Relaxed structures: Pm-3m YB6(111) on P63/mmc Hf(0001)

1 cell of YB6(111) on 3 of Hf(0001), with [1-10] along [1-100]; the film is strained by −4.6% and −4.6% in the plane and +6.6% along its normal. The learned potential PET-MAD placed the film on the substrate, for up to three pairs of terminations. DFT then relaxed up to 6 Å on each side of the interface, with the rest of the substrate held and the rest of the film rigid, and the same atoms of each slab alone.

The interface (30 B, 15 Hf and 5 Y atoms), relaxed in r2SCAN+rVV10:
50
Lattice="0 5.5126 0 -4.7741 -2.7563 0 0 0 36" pbc="T T F"
Hf -3.186 -1.838 6.544
Hf -1.595 0.919 6.544
Hf -0.003 3.675 6.544
Hf -3.183 1.836 8.964
Hf -0.001 1.836 8.964
Hf -1.592 4.593 8.964
Hf -3.183 -1.837 11.527
Hf -1.591 0.919 11.527
Hf 0 3.675 11.527
Hf -3.206 1.671 14.036
Hf -0.135 1.938 14.029
Hf -1.441 4.662 14.032
Hf -3.191 -1.835 16.27
Hf -0.005 3.678 16.474
Hf -1.603 0.913 17.258
B -4.227 -1.863 18.405
B -2.694 -0.944 18.406
B -2.671 2.781 18.405
Y -0.016 3.67 19.479
B -2.129 0.021 19.608
B -0.572 0.905 19.607
B -2.115 1.811 19.607
B -1.114 0.048 21.045
B -2.602 0.92 21.044
B -1.103 1.77 21.047
Y -3.197 3.665 21.181
B -3.788 0.918 22.166
B -0.512 2.799 22.168
B -0.519 4.534 22.167
B -4.289 0.053 23.596
B -4.293 1.776 23.596
B -1.009 3.666 23.597
Y -1.607 0.914 24.182
B -3.69 -0.986 24.706
B -3.691 2.814 24.707
B -2.208 3.668 24.708
B -4.19 -1.839 26.121
B -2.7 -0.982 26.12
B -2.701 2.811 26.123
Y -0.011 3.676 26.772
B -2.093 0.066 27.175
B -0.626 0.917 27.177
B -2.096 1.762 27.179
B -1.116 0.076 28.623
B -2.575 0.912 28.624
B -1.124 1.753 28.626
Y -3.198 -1.838 28.897
B -3.873 0.908 29.523
B -0.475 2.88 29.523
B -0.466 4.463 29.518

The strained slab of Pm-3m YB6(111) alone (30 B and 5 Y atoms), relaxed in r2SCAN+rVV10:
35
Lattice="0 5.5126 0 -4.7741 -2.7563 0 0 0 24" pbc="T T F"
B -4.12 -1.855 6.477
B -2.737 -1.056 6.487
B -2.739 2.86 6.475
Y -0.012 3.667 7.136
B -0.621 0.905 7.441
B -2.099 1.758 7.44
B -2.102 0.046 7.454
B -1.105 0.051 8.896
B -2.597 0.913 8.895
B -1.105 1.774 8.892
Y -3.195 -1.845 9.27
B -3.786 0.915 10.004
B -0.511 2.804 10.001
B -0.51 4.535 10.005
B -4.287 0.052 11.43
B -4.288 1.774 11.431
B -1.004 3.668 11.431
Y -1.604 0.912 12.01
B -3.687 -0.988 12.535
B -3.688 2.813 12.535
B -2.205 3.667 12.536
B -4.187 -1.84 13.949
B -2.697 -0.983 13.948
B -2.698 2.81 13.951
Y -0.007 3.674 14.6
B -2.09 0.064 15.004
B -0.623 0.915 15.006
B -2.093 1.761 15.007
B -1.113 0.075 16.452
B -2.571 0.91 16.453
B -1.121 1.752 16.455
Y -3.194 -1.839 16.725
B -0.463 4.461 17.347
B -3.87 0.906 17.352
B -0.472 2.879 17.352
